Relaxed structures: TeO2 on GaGeTe

In the stack, the two sheets are strained by up to about 3% to share a cell.

The stack (Ga24Ge24O48Te48), relaxed in r2SCAN+rVV10:
144
Lattice="11.9681 0 0 -3.9681 14.3819 0 0 0 29.497" pbc="T T F"
Te 1.998 1.177 7.011
Te 5.987 1.179 7.01
Te 9.975 1.175 7.011
Te 0.007 4.771 7.011
Te 3.998 4.773 7.011
Te 7.987 4.775 7.009
Te -1.981 8.37 7.009
Te 2.008 8.366 7.011
Te 5.998 8.369 7.011
Te 0.018 11.965 7.008
Te 4.007 11.962 7.011
Te 7.998 11.964 7.011
Ga 0.001 2.402 8.266
Ga 3.994 2.406 8.266
Ga 7.982 2.409 8.263
Ga 2.002 5.997 8.265
Ga 5.995 6.003 8.266
Ga 9.982 6.004 8.263
Ga 0.014 9.599 8.263
Ga 4.002 9.593 8.265
Ga 7.995 9.598 8.266
Ga -1.973 13.193 8.266
Ga 2.013 13.194 8.263
Ga 6.002 13.188 8.265
Ge 0.003 2.383 10.694
Ge 3.991 2.38 10.693
Ge 7.984 2.384 10.689
Ge 2.004 5.978 10.693
Ge 5.991 5.976 10.692
Ge 9.984 5.978 10.69
Ge 0.017 9.573 10.69
Ge 4.004 9.573 10.694
Ge 7.991 9.571 10.693
Ge -1.977 13.166 10.693
Ge 2.016 13.169 10.689
Ge 6.003 13.17 10.693
Ge 0 0.007 11.488
Ge 3.987 0.003 11.484
Ge 7.978 0.008 11.478
Ge 2 3.602 11.49
Ge 5.985 3.601 11.482
Ge 9.978 3.603 11.482
Ge 0.011 7.197 11.481
Ge 4 7.198 11.487
Ge 7.987 7.194 11.485
Ge -1.981 10.79 11.483
Ge 2.011 10.793 11.481
Ge 6.001 10.794 11.487
Ga 2 3.594 13.927
Ga 5.999 3.593 13.909
Ga 9.974 3.589 13.908
Ga 0.004 7.183 13.907
Ga 4.004 7.185 13.922
Ga 8.003 7.183 13.916
Ga -1.974 10.783 13.913
Ga 2.002 10.783 13.906
Ga 6.005 10.784 13.922
Ga -3.968 14.38 13.923
Ga 0.023 14.38 13.915
Ga 4.006 14.379 13.899
Te 1.997 1.221 15.186
Te 5.991 1.228 15.151
Te 9.96 1.222 15.163
Te -0.005 4.821 15.175
Te 4.003 4.818 15.18
Te 7.986 4.813 15.164
Te -1.973 8.413 15.162
Te 2 8.416 15.156
Te 6.003 8.41 15.173
Te 0.021 12.008 15.159
Te 3.999 12.018 15.152
Te 8.003 12.006 15.181
O 11.053 1.226 18.504
O 0.92 3.344 18.527
O 6.389 3.621 18.488
O 8.235 5.751 18.542
O 1.746 6.016 18.482
O 3.584 8.142 18.528
O 9.036 8.417 18.523
O -1.072 10.538 18.521
O 4.411 10.808 18.498
O 6.246 12.944 18.516
O -0.249 13.215 18.503
O 5.567 0.944 18.562
Te 11.064 3.134 19.044
Te 6.409 5.531 19.049
Te 1.761 7.925 19.047
Te 4.426 12.719 19.046
Te 3.741 0.738 19.064
Te 7.196 1.988 19.083
Te 2.547 4.383 19.079
Te 9.863 6.786 19.089
Te 5.212 9.175 19.09
Te 9.073 10.326 19.05
Te 0.559 11.577 19.08
Te 7.882 13.97 19.083
O 1.401 0.674 20.147
O 8.718 3.072 20.146
O 4.068 5.468 20.144
O 2.079 12.659 20.147
O 8.47 0.159 20.177
O 3.82 2.552 20.188
O -0.831 4.951 20.173
O 6.485 7.344 20.18
O -0.589 7.869 20.15
O 1.835 9.742 20.179
O 6.735 10.265 20.152
O -2.815 12.143 20.178
O 4.113 0.185 20.846
O -0.534 2.586 20.828
O 6.781 4.977 20.829
O 2.138 7.374 20.829
O -2.515 9.779 20.834
O 4.803 12.172 20.829
O 6.542 2.067 20.865
O 1.887 4.464 20.859
O 9.208 6.853 20.871
O 4.554 9.255 20.871
O -0.099 11.65 20.86
O 7.223 14.044 20.862
Te 0.745 0.748 21.928
Te 8.062 3.146 21.927
Te 3.41 5.545 21.925
Te -1.241 7.939 21.933
Te 6.079 10.337 21.932
Te 1.426 12.733 21.928
Te 4.191 2.004 21.969
Te -0.458 4.399 21.956
Te 6.859 6.795 21.962
Te 2.208 9.193 21.96
Te -2.441 11.589 21.96
Te 4.874 13.989 21.958
O 8.863 1.512 22.516
O 2.369 1.784 22.486
O 4.209 3.91 22.517
O 9.69 4.18 22.481
O -0.438 6.304 22.513
O 5.038 6.576 22.483
O 6.88 8.701 22.516
O 0.386 8.973 22.482
O 2.227 11.098 22.516
O 7.707 11.371 22.485
O -2.424 13.497 22.515
O 3.053 13.768 22.482
